Relaxed crystal structures

SrBiCuS3 (Cmcm), relaxed in r2SCAN:
{"group": "Cmcm", "cell": {"a": 3.994, "b": 13.014, "c": 10.488}, "sites": [["Sr", "4c", 0, 0.2515, 0.25], ["Bi", "4a", 0, 0, 0], ["Cu", "4c", 0, 0.531, 0.25], ["S", "4c", 0, 0.9242, 0.25], ["S", "8f", 0, 0.3587, 0.5719]]}

SrBiCuS3 (Pnma), relaxed in r2SCAN:
{"group": "Pnma", "cell": {"a": 10.614, "b": 3.989, "c": 12.914}, "sites": [["Sr", "4c", 0.2123, 0.25, 0.0024], ["Bi", "4c", 0.4797, 0.25, 0.7654], ["Cu", "4c", 0.2677, 0.25, 0.2797], ["S", "4c", 0.1017, 0.25, 0.4001], ["S", "4c", 0.2413, 0.25, 0.675], ["S", "4c", 0.4524, 0.25, 0.382]]}

Sr12GdBi11Cu12S36 (Pm), relaxed in r2SCAN:
{"group": "Pm", "cell": {"a": 10.583, "b": 11.962, "c": 12.932, "beta": 89.91}, "sites": [["Gd", "1a", 0.4817, 0, 0.7637], ["Bi", "2c", 0.48, 0.3326, 0.7649], ["Bi", "1a", 0.9807, 0, 0.7346], ["Bi", "2c", 0.9802, 0.3338, 0.7353], ["Bi", "1b", 0.0201, 0.5, 0.2646], ["Bi", "2c", 0.0203, 0.1669, 0.2648], ["Bi", "1b", 0.5203, 0.5, 0.2353], ["Bi", "2c", 0.5202, 0.1667, 0.2352], ["Sr", "1a", 0.2137, 0, 0.0027], ["Sr", "2c", 0.216, 0.3327, 0.0017], ["Sr", "1a", 0.7139, 0, 0.4967], ["Sr", "2c", 0.7116, 0.3329, 0.4982], ["Sr", "1b", 0.2866, 0.5, 0.5028], ["Sr", "2c", 0.2869, 0.1665, 0.5026], ["Sr", "1b", 0.7871, 0.5, 0.9972], ["Sr", "2c", 0.7874, 0.1666, 0.9975], ["Cu", "1a", 0.2676, 0, 0.2797], ["Cu", "2c", 0.2673, 0.3335, 0.2797], ["Cu", "1a", 0.7677, 0, 0.2204], ["Cu", "2c", 0.7677, 0.3337, 0.2202], ["Cu", "1b", 0.2334, 0.5, 0.7795], ["Cu", "2c", 0.2334, 0.1612, 0.7789], ["Cu", "1b", 0.7328, 0.5, 0.7202], ["Cu", "2c", 0.7313, 0.1621, 0.7206], ["S", "1a", 0.1007, 0, 0.3994], ["S", "2c", 0.1007, 0.3331, 0.3997], ["S", "1a", 0.601, 0, 0.1007], ["S", "2c", 0.6011, 0.3332, 0.1003], ["S", "1b", 0.4001, 0.5, 0.8993], ["S", "2c", 0.3997, 0.165, 0.8967], ["S", "1b", 0.8996, 0.5, 0.6002], ["S", "2c", 0.898, 0.1664, 0.6011], ["S", "1a", 0.2412, 0, 0.6739], ["S", "2c", 0.2412, 0.3329, 0.675], ["S", "1a", 0.7349, 0, 0.8263], ["S", "2c", 0.7412, 0.3329, 0.825], ["S", "1b", 0.2598, 0.5, 0.1744], ["S", "2c", 0.2601, 0.1666, 0.1746], ["S", "1b", 0.7593, 0.5, 0.3257], ["S", "2c", 0.7597, 0.1669, 0.3253], ["S", "1a", 0.4523, 0, 0.3827], ["S", "2c", 0.4519, 0.3333, 0.3826], ["S", "1a", 0.9524, 0, 0.1173], ["S", "2c", 0.9527, 0.3334, 0.1173], ["S", "1b", 0.0483, 0.5, 0.8822], ["S", "2c", 0.0491, 0.1667, 0.8821], ["S", "1b", 0.548, 0.5, 0.6175], ["S", "2c", 0.5477, 0.1642, 0.6198]]}

Sr11EuBi12Cu12S36 (Pm), relaxed in r2SCAN:
{"group": "Pm", "cell": {"a": 10.619, "b": 11.961, "c": 12.893, "beta": 89.99}, "sites": [["Eu", "1a", 0.2109, 0, 0.002], ["Bi", "1a", 0.4789, 0, 0.7665], ["Bi", "2c", 0.4791, 0.3329, 0.7662], ["Bi", "1a", 0.9795, 0, 0.7345], ["Bi", "2c", 0.9794, 0.333, 0.7347], ["Bi", "1b", 0.0207, 0.5, 0.2654], ["Bi", "2c", 0.0208, 0.1666, 0.2654], ["Bi", "1b", 0.5206, 0.5, 0.2342], ["Bi", "2c", 0.5205, 0.1665, 0.2338], ["Sr", "2c", 0.2116, 0.3331, 0.0023], ["Sr", "1a", 0.7116, 0, 0.4975], ["Sr", "2c", 0.7118, 0.3332, 0.4977], ["Sr", "1b", 0.288, 0.5, 0.5026], ["Sr", "2c", 0.2882, 0.1666, 0.5024], ["Sr", "1b", 0.788, 0.5, 0.9975], ["Sr", "2c", 0.7886, 0.1666, 0.9976], ["Cu", "1a", 0.2677, 0, 0.2784], ["Cu", "2c", 0.2677, 0.3327, 0.2792], ["Cu", "1a", 0.7685, 0, 0.22], ["Cu", "2c", 0.7674, 0.3334, 0.2201], ["Cu", "1b", 0.2324, 0.5, 0.78], ["Cu", "2c", 0.2323, 0.1655, 0.7805], ["Cu", "1b", 0.7326, 0.5, 0.7206], ["Cu", "2c", 0.7324, 0.1664, 0.7202], ["S", "1a", 0.1023, 0, 0.4], ["S", "2c", 0.1024, 0.3331, 0.4002], ["S", "1a", 0.6029, 0, 0.0994], ["S", "2c", 0.6018, 0.3333, 0.0992], ["S", "1b", 0.398, 0.5, 0.9008], ["S", "2c", 0.3969, 0.165, 0.9018], ["S", "1b", 0.8986, 0.5, 0.6], ["S", "2c", 0.8981, 0.1668, 0.5995], ["S", "1a", 0.2409, 0, 0.6747], ["S", "2c", 0.2414, 0.3329, 0.6756], ["S", "1a", 0.7409, 0, 0.825], ["S", "2c", 0.7414, 0.3332, 0.8251], ["S", "1b", 0.2585, 0.5, 0.1749], ["S", "2c", 0.2584, 0.1656, 0.1733], ["S", "1b", 0.7585, 0.5, 0.325], ["S", "2c", 0.7588, 0.1666, 0.3246], ["S", "1a", 0.4523, 0, 0.3815], ["S", "2c", 0.4523, 0.3333, 0.3816], ["S", "1a", 0.954, 0, 0.1174], ["S", "2c", 0.9524, 0.3336, 0.1181], ["S", "1b", 0.0473, 0.5, 0.8819], ["S", "2c", 0.0481, 0.1652, 0.883], ["S", "1b", 0.5471, 0.5, 0.6192], ["S", "2c", 0.5474, 0.1669, 0.6182]]}

Sr11EuBi12Cu12S36 (Pm), relaxed in r2SCANh:
{"group": "Pm", "cell": {"a": 11.753, "b": 12.053, "c": 11.414, "beta": 90}, "sites": [["Eu", "1a", 0.1768, 0, 0.0047], ["Bi", "1a", 0.4791, 0, 0.8149], ["Bi", "2c", 0.4792, 0.3331, 0.8146], ["Bi", "1a", 0.9798, 0, 0.6886], ["Bi", "2c", 0.9795, 0.3331, 0.6878], ["Bi", "1b", 0.0202, 0.5, 0.3139], ["Bi", "2c", 0.0202, 0.1665, 0.3142], ["Bi", "1b", 0.52, 0.5, 0.1877], ["Bi", "2c", 0.5202, 0.1665, 0.1877], ["Sr", "2c", 0.1758, 0.3332, 0.0045], ["Sr", "1a", 0.6761, 0, 0.4975], ["Sr", "2c", 0.6761, 0.3332, 0.4975], ["Sr", "1b", 0.3232, 0.5, 0.5047], ["Sr", "2c", 0.3234, 0.1666, 0.5048], ["Sr", "1b", 0.8234, 0.5, 0.9974], ["Sr", "2c", 0.8238, 0.1666, 0.9974], ["Cu", "1a", 0.2682, 0, 0.2817], ["Cu", "2c", 0.2681, 0.3328, 0.2827], ["Cu", "1a", 0.769, 0, 0.2187], ["Cu", "2c", 0.7682, 0.3334, 0.219], ["Cu", "1b", 0.2312, 0.5, 0.7833], ["Cu", "2c", 0.2312, 0.166, 0.784], ["Cu", "1b", 0.7313, 0.5, 0.719], ["Cu", "2c", 0.7313, 0.1666, 0.7189], ["S", "1a", 0.1268, 0, 0.4434], ["S", "2c", 0.1268, 0.333, 0.4435], ["S", "1a", 0.6268, 0, 0.0583], ["S", "2c", 0.6265, 0.3334, 0.0583], ["S", "1b", 0.3729, 0.5, 0.944], ["S", "2c", 0.3723, 0.1657, 0.9444], ["S", "1b", 0.8734, 0.5, 0.5588], ["S", "2c", 0.873, 0.1669, 0.5584], ["S", "1a", 0.2877, 0, 0.6981], ["S", "2c", 0.2873, 0.3331, 0.6989], ["S", "1a", 0.7877, 0, 0.8036], ["S", "2c", 0.7878, 0.3332, 0.8038], ["S", "1b", 0.2119, 0.5, 0.1983], ["S", "2c", 0.2114, 0.1662, 0.1971], ["S", "1b", 0.7117, 0.5, 0.3039], ["S", "2c", 0.712, 0.1665, 0.3036], ["S", "1a", 0.4514, 0, 0.3539], ["S", "2c", 0.4515, 0.3332, 0.3541], ["S", "1a", 0.9527, 0, 0.1473], ["S", "2c", 0.9516, 0.3335, 0.1481], ["S", "1b", 0.0477, 0.5, 0.8542], ["S", "2c", 0.0481, 0.1654, 0.8552], ["S", "1b", 0.5477, 0.5, 0.6487], ["S", "2c", 0.5478, 0.1668, 0.6481]]}

Sr11GdBi11Cu12MgS36 (Pm), relaxed in r2SCAN:
{"group": "Pm", "cell": {"a": 10.54, "b": 11.91, "c": 12.859, "beta": 89.8}, "sites": [["Gd", "1a", 0.2174, 0, -0.0071], ["Mg", "1a", 0.481, 0, 0.7622], ["Bi", "2c", 0.4809, 0.3251, 0.7679], ["Bi", "1a", 0.9801, 0, 0.7328], ["Bi", "2c", 0.9827, 0.3335, 0.735], ["Bi", "1b", 0.0179, 0.5, 0.2634], ["Bi", "2c", 0.0204, 0.1664, 0.2628], ["Bi", "1b", 0.5205, 0.5, 0.2336], ["Bi", "2c", 0.5199, 0.166, 0.2335], ["Sr", "2c", 0.2195, 0.3323, -0.0009], ["Sr", "1a", 0.7096, 0, 0.5005], ["Sr", "2c", 0.7067, 0.331, 0.5006], ["Sr", "1b", 0.2868, 0.5, 0.5044], ["Sr", "2c", 0.2866, 0.1648, 0.5049], ["Sr", "1b", 0.7866, 0.5, 0.9964], ["Sr", "2c", 0.7866, 0.1647, 0.9946], ["Cu", "1a", 0.2673, 0, 0.2762], ["Cu", "2c", 0.2678, 0.3383, 0.2799], ["Cu", "1a", 0.7709, 0, 0.2201], ["Cu", "2c", 0.7672, 0.3335, 0.2198], ["Cu", "1b", 0.2357, 0.5, 0.7806], ["Cu", "2c", 0.2321, 0.1626, 0.7789], ["Cu", "1b", 0.7343, 0.5, 0.7216], ["Cu", "2c", 0.7353, 0.1628, 0.721], ["S", "1a", 0.1009, 0, 0.3976], ["S", "2c", 0.1019, 0.3316, 0.3984], ["S", "1a", 0.6043, 0, 0.1002], ["S", "2c", 0.6005, 0.3334, 0.0986], ["S", "1b", 0.4011, 0.5, 0.9011], ["S", "2c", 0.3991, 0.1502, 0.8972], ["S", "1b", 0.9053, 0.5, 0.6022], ["S", "2c", 0.9006, 0.1679, 0.5986], ["S", "1a", 0.2407, 0, 0.6743], ["S", "2c", 0.2408, 0.3322, 0.6767], ["S", "1a", 0.7275, 0, 0.8246], ["S", "2c", 0.7414, 0.3327, 0.825], ["S", "1b", 0.2605, 0.5, 0.1722], ["S", "2c", 0.2592, 0.1598, 0.1641], ["S", "1b", 0.7593, 0.5, 0.3279], ["S", "2c", 0.7597, 0.1663, 0.325], ["S", "1a", 0.4511, 0, 0.3812], ["S", "2c", 0.4506, 0.3319, 0.3822], ["S", "1a", 0.959, 0, 0.1126], ["S", "2c", 0.9524, 0.334, 0.1158], ["S", "1b", 0.0486, 0.5, 0.8831], ["S", "2c", 0.0546, 0.158, 0.8901], ["S", "1b", 0.5471, 0.5, 0.6217], ["S", "2c", 0.544, 0.1598, 0.6246]]}

Sr11CaGdBi11Cu12S36 (Pm), relaxed in r2SCAN:
{"group": "Pm", "cell": {"a": 10.614, "b": 11.93, "c": 12.84, "beta": 89.89}, "sites": [["Gd", "1a", 0.212, 0, 0.9951], ["Ca", "1a", 0.4819, 0, 0.7656], ["Bi", "2c", 0.4776, 0.3279, 0.7686], ["Bi", "1a", 0.9796, 0, 0.7313], ["Bi", "2c", 0.9795, 0.333, 0.7344], ["Bi", "1b", 0.0193, 0.5, 0.2646], ["Bi", "2c", 0.0214, 0.1662, 0.2648], ["Bi", "1b", 0.5206, 0.5, 0.2319], ["Bi", "2c", 0.5211, 0.1663, 0.2322], ["Sr", "2c", 0.2134, 0.3331, 1.0002], ["Sr", "1a", 0.7078, 0, 0.4994], ["Sr", "2c", 0.707, 0.3323, 0.499], ["Sr", "1b", 0.2884, 0.5, 0.504], ["Sr", "2c", 0.2892, 0.1654, 0.5044], ["Sr", "1b", 0.7881, 0.5, 0.9968], ["Sr", "2c", 0.7896, 0.1653, 0.9957], ["Cu", "1a", 0.2674, 0, 0.277], ["Cu", "2c", 0.2675, 0.3365, 0.2791], ["Cu", "1a", 0.7707, 0, 0.2201], ["Cu", "2c", 0.767, 0.3338, 0.2196], ["Cu", "1b", 0.2329, 0.5, 0.7805], ["Cu", "2c", 0.2318, 0.1607, 0.7795], ["Cu", "1b", 0.7331, 0.5, 0.7221], ["Cu", "2c", 0.7315, 0.1636, 0.7204], ["S", "1a", 0.1022, 0, 0.3994], ["S", "2c", 0.1038, 0.3317, 0.3996], ["S", "1a", 0.6066, 0, 0.0987], ["S", "2c", 0.6023, 0.3332, 0.0975], ["S", "1b", 0.3975, 0.5, 0.9018], ["S", "2c", 0.3885, 0.1588, 0.9058], ["S", "1b", 0.902, 0.5, 0.6016], ["S", "2c", 0.8979, 0.1681, 0.5981], ["S", "1a", 0.2375, 0, 0.673], ["S", "2c", 0.2413, 0.332, 0.6772], ["S", "1a", 0.7386, 0, 0.8245], ["S", "2c", 0.7422, 0.3327, 0.825], ["S", "1b", 0.2582, 0.5, 0.1732], ["S", "2c", 0.2556, 0.1603, 0.1667], ["S", "1b", 0.7576, 0.5, 0.326], ["S", "2c", 0.7575, 0.1662, 0.3239], ["S", "1a", 0.4516, 0, 0.38], ["S", "2c", 0.4511, 0.3326, 0.3799], ["S", "1a", 0.9601, 0, 0.1141], ["S", "2c", 0.9525, 0.334, 0.1176], ["S", "1b", 0.0463, 0.5, 0.8818], ["S", "2c", 0.0515, 0.1579, 0.8882], ["S", "1b", 0.5452, 0.5, 0.624], ["S", "2c", 0.5471, 0.1683, 0.6193]]}

Sr12Bi11Cu12CmS36 (Pm), relaxed in r2SCAN:
{"group": "Pm", "cell": {"a": 10.596, "b": 11.969, "c": 12.925, "beta": 89.93}, "sites": [["Cm", "1a", 0.4823, 0, 0.7649], ["Bi", "2c", 0.4798, 0.333, 0.7651], ["Bi", "1a", 0.9811, 0, 0.7341], ["Bi", "2c", 0.9801, 0.3338, 0.7351], ["Bi", "1b", 0.0202, 0.5, 0.2648], ["Bi", "2c", 0.0204, 0.1668, 0.2652], ["Bi", "1b", 0.5204, 0.5, 0.235], ["Bi", "2c", 0.5203, 0.1667, 0.2348], ["Sr", "1a", 0.2127, 0, 0.0029], ["Sr", "2c", 0.2151, 0.3329, 0.002], ["Sr", "1a", 0.7137, 0, 0.4966], ["Sr", "2c", 0.7116, 0.3331, 0.498], ["Sr", "1b", 0.287, 0.5, 0.5027], ["Sr", "2c", 0.2874, 0.1665, 0.5026], ["Sr", "1b", 0.7874, 0.5, 0.9973], ["Sr", "2c", 0.7879, 0.1667, 0.9976], ["Cu", "1a", 0.2676, 0, 0.2799], ["Cu", "2c", 0.2673, 0.3335, 0.2797], ["Cu", "1a", 0.7675, 0, 0.2203], ["Cu", "2c", 0.7677, 0.3337, 0.2201], ["Cu", "1b", 0.2334, 0.5, 0.7795], ["Cu", "2c", 0.2328, 0.1618, 0.7789], ["Cu", "1b", 0.7327, 0.5, 0.7202], ["Cu", "2c", 0.7317, 0.163, 0.7205], ["S", "1a", 0.1009, 0, 0.3997], ["S", "2c", 0.1011, 0.3331, 0.3999], ["S", "1a", 0.6012, 0, 0.1002], ["S", "2c", 0.6014, 0.3332, 0.1001], ["S", "1b", 0.3997, 0.5, 0.8995], ["S", "2c", 0.3983, 0.1665, 0.8978], ["S", "1b", 0.8992, 0.5, 0.6], ["S", "2c", 0.898, 0.1664, 0.6008], ["S", "1a", 0.241, 0, 0.674], ["S", "2c", 0.2413, 0.333, 0.675], ["S", "1a", 0.737, 0, 0.826], ["S", "2c", 0.7414, 0.333, 0.825], ["S", "1b", 0.2596, 0.5, 0.1747], ["S", "2c", 0.2597, 0.1666, 0.1749], ["S", "1b", 0.7592, 0.5, 0.3254], ["S", "2c", 0.7595, 0.1669, 0.3251], ["S", "1a", 0.4524, 0, 0.3825], ["S", "2c", 0.4521, 0.3334, 0.3822], ["S", "1a", 0.9523, 0, 0.1177], ["S", "2c", 0.9527, 0.3335, 0.1176], ["S", "1b", 0.0482, 0.5, 0.882], ["S", "2c", 0.0488, 0.1668, 0.8819], ["S", "1b", 0.5479, 0.5, 0.6177], ["S", "2c", 0.5484, 0.1652, 0.6193]]}

Sr11CaGdBi11Cu12S36 (Pm), relaxed in r2SCAN:
{"group": "Pm", "cell": {"a": 11.672, "b": 12.056, "c": 11.387, "beta": 89.94}, "sites": [["Ca", "1a", 0.1678, 0, 0.012], ["Gd", "1a", 0.4873, 0, 0.8188], ["Bi", "2c", 0.4824, 0.333, 0.8166], ["Bi", "1a", 0.9879, 0, 0.6897], ["Bi", "2c", 0.984, 0.333, 0.6869], ["Bi", "1b", 0.0169, 0.5, 0.3117], ["Bi", "2c", 0.0155, 0.1663, 0.315], ["Bi", "1b", 0.5166, 0.5, 0.1873], ["Bi", "2c", 0.5145, 0.167, 0.1856], ["Sr", "2c", 0.179, 0.3322, 0.0037], ["Sr", "1a", 0.6775, 0, 0.4954], ["Sr", "2c", 0.676, 0.3317, 0.4976], ["Sr", "1b", 0.3221, 0.5, 0.5065], ["Sr", "2c", 0.3221, 0.1656, 0.5083], ["Sr", "1b", 0.8228, 0.5, 0.9954], ["Sr", "2c", 0.8233, 0.1674, 0.9972], ["Cu", "1a", 0.2672, 0, 0.2805], ["Cu", "2c", 0.2662, 0.3311, 0.2828], ["Cu", "1a", 0.7678, 0, 0.2178], ["Cu", "2c", 0.7674, 0.334, 0.2188], ["Cu", "1b", 0.233, 0.5, 0.7833], ["Cu", "2c", 0.2392, 0.1577, 0.7924], ["Cu", "1b", 0.7324, 0.5, 0.7179], ["Cu", "2c", 0.7322, 0.1644, 0.7206], ["S", "1a", 0.1232, 0, 0.4417], ["S", "2c", 0.126, 0.3312, 0.4433], ["S", "1a", 0.6208, 0, 0.0477], ["S", "2c", 0.6256, 0.3341, 0.0579], ["S", "1b", 0.3748, 0.5, 0.9456], ["S", "2c", 0.3764, 0.167, 0.9462], ["S", "1b", 0.877, 0.5, 0.5596], ["S", "2c", 0.8734, 0.1669, 0.5589], ["S", "1a", 0.2864, 0, 0.6945], ["S", "2c", 0.2855, 0.3316, 0.7024], ["S", "1a", 0.7879, 0, 0.805], ["S", "2c", 0.7876, 0.3327, 0.8022], ["S", "1b", 0.2139, 0.5, 0.1994], ["S", "2c", 0.2101, 0.1643, 0.1953], ["S", "1b", 0.7127, 0.5, 0.3042], ["S", "2c", 0.7125, 0.1657, 0.2993], ["S", "1a", 0.4506, 0, 0.3538], ["S", "2c", 0.4505, 0.3315, 0.3546], ["S", "1a", 0.9518, 0, 0.144], ["S", "2c", 0.9516, 0.3349, 0.1461], ["S", "1b", 0.0483, 0.5, 0.855], ["S", "2c", 0.0519, 0.1614, 0.859], ["S", "1b", 0.5484, 0.5, 0.6459], ["S", "2c", 0.5485, 0.1636, 0.6509]]}

Sr12GdBi10Cu12ScS36 (Pm), relaxed in r2SCAN:
{"group": "Pm", "cell": {"a": 10.497, "b": 11.93, "c": 12.954, "beta": 90.03}, "sites": [["Gd", "1a", 0.4818, 0, 0.7618], ["Sc", "1b", 0.0219, 0.5, 0.2581], ["Bi", "2c", 0.4813, 0.3324, 0.7634], ["Bi", "1a", 0.9807, 0, 0.7367], ["Bi", "2c", 0.9811, 0.3339, 0.7366], ["Bi", "2c", 0.0171, 0.1704, 0.264], ["Bi", "1b", 0.5217, 0.5, 0.2376], ["Bi", "2c", 0.5173, 0.166, 0.2361], ["Sr", "1a", 0.2159, 0, 0.0036], ["Sr", "2c", 0.2181, 0.3335, 0.0027], ["Sr", "1a", 0.7158, 0, 0.4961], ["Sr", "2c", 0.7142, 0.3335, 0.4972], ["Sr", "1b", 0.2798, 0.5, 0.5016], ["Sr", "2c", 0.2791, 0.1675, 0.5011], ["Sr", "1b", 0.7856, 0.5, 0.9974], ["Sr", "2c", 0.7881, 0.1677, 0.9993], ["Cu", "1a", 0.2646, 0, 0.2796], ["Cu", "2c", 0.2641, 0.3403, 0.2787], ["Cu", "1a", 0.7659, 0, 0.2202], ["Cu", "2c", 0.7684, 0.3411, 0.221], ["Cu", "1b", 0.2339, 0.5, 0.779], ["Cu", "2c", 0.2334, 0.1617, 0.7787], ["Cu", "1b", 0.7323, 0.5, 0.7205], ["Cu", "2c", 0.7315, 0.162, 0.7207], ["S", "1a", 0.0964, 0, 0.3986], ["S", "2c", 0.0902, 0.3446, 0.3895], ["S", "1a", 0.5972, 0, 0.1009], ["S", "2c", 0.6008, 0.3334, 0.1019], ["S", "1b", 0.4019, 0.5, 0.8982], ["S", "2c", 0.4015, 0.1653, 0.8957], ["S", "1b", 0.9017, 0.5, 0.6019], ["S", "2c", 0.9002, 0.1666, 0.6017], ["S", "1a", 0.2399, 0, 0.673], ["S", "2c", 0.2382, 0.3329, 0.6733], ["S", "1a", 0.7345, 0, 0.8277], ["S", "2c", 0.7392, 0.3327, 0.8263], ["S", "1b", 0.2532, 0.5, 0.1744], ["S", "2c", 0.2597, 0.1673, 0.1748], ["S", "1b", 0.7757, 0.5, 0.3269], ["S", "2c", 0.7594, 0.1675, 0.3252], ["S", "1a", 0.4501, 0, 0.3838], ["S", "2c", 0.4477, 0.3334, 0.3834], ["S", "1a", 0.9507, 0, 0.1164], ["S", "2c", 0.956, 0.3426, 0.1233], ["S", "1b", 0.049, 0.5, 0.8837], ["S", "2c", 0.0498, 0.1671, 0.8843], ["S", "1b", 0.5484, 0.5, 0.6155], ["S", "2c", 0.5479, 0.1643, 0.6181]]}

Sr12GdBi10Cu12ScS36 (Pm), relaxed in r2SCAN:
{"group": "Pm", "cell": {"a": 11.647, "b": 12.041, "c": 11.412, "beta": 90.22}, "sites": [["Gd", "1a", 0.4911, 0, 0.8171], ["Sc", "1b", 0.0457, 0.5, 0.2971], ["Sr", "1a", 0.1776, 0, 0.0072], ["Bi", "2c", 0.4842, 0.3338, 0.8144], ["Bi", "1a", 0.9863, 0, 0.6879], ["Bi", "2c", 0.9824, 0.3351, 0.6865], ["Bi", "2c", 0.0141, 0.1696, 0.3154], ["Bi", "1b", 0.5153, 0.5, 0.1887], ["Bi", "2c", 0.5147, 0.1674, 0.1846], ["Sr", "2c", 0.1805, 0.332, 0.0036], ["Sr", "1a", 0.6768, 0, 0.4938], ["Sr", "2c", 0.6758, 0.3318, 0.4975], ["Sr", "1b", 0.3239, 0.5, 0.5091], ["Sr", "2c", 0.3194, 0.1658, 0.5061], ["Sr", "1b", 0.823, 0.5, 0.997], ["Sr", "2c", 0.8259, 0.1694, 1], ["Cu", "1a", 0.2647, 0, 0.2842], ["Cu", "2c", 0.2601, 0.3386, 0.2886], ["Cu", "1a", 0.7667, 0, 0.2172], ["Cu", "2c", 0.7687, 0.3362, 0.2217], ["Cu", "1b", 0.2329, 0.5, 0.7833], ["Cu", "2c", 0.2381, 0.1619, 0.7863], ["Cu", "1b", 0.7348, 0.5, 0.7152], ["Cu", "2c", 0.7316, 0.1639, 0.7223], ["S", "1a", 0.1218, 0, 0.4431], ["S", "2c", 0.1189, 0.3426, 0.4366], ["S", "1a", 0.6207, 0, 0.0483], ["S", "2c", 0.6274, 0.334, 0.0583], ["S", "1b", 0.3774, 0.5, 0.9399], ["S", "2c", 0.3776, 0.1681, 0.9441], ["S", "1b", 0.874, 0.5, 0.5555], ["S", "2c", 0.873, 0.1659, 0.5593], ["S", "1a", 0.2862, 0, 0.696], ["S", "2c", 0.2859, 0.3321, 0.6995], ["S", "1a", 0.7877, 0, 0.8079], ["S", "2c", 0.7879, 0.3331, 0.8028], ["S", "1b", 0.2247, 0.5, 0.1881], ["S", "2c", 0.211, 0.1675, 0.2008], ["S", "1b", 0.7088, 0.5, 0.3066], ["S", "2c", 0.7128, 0.1666, 0.2991], ["S", "1a", 0.4507, 0, 0.3531], ["S", "2c", 0.4483, 0.3324, 0.3539], ["S", "1a", 0.9508, 0, 0.1462], ["S", "2c", 0.955, 0.3448, 0.157], ["S", "1b", 0.0484, 0.5, 0.8551], ["S", "2c", 0.0504, 0.167, 0.856], ["S", "1b", 0.5489, 0.5, 0.6456], ["S", "2c", 0.5483, 0.1629, 0.6491]]}
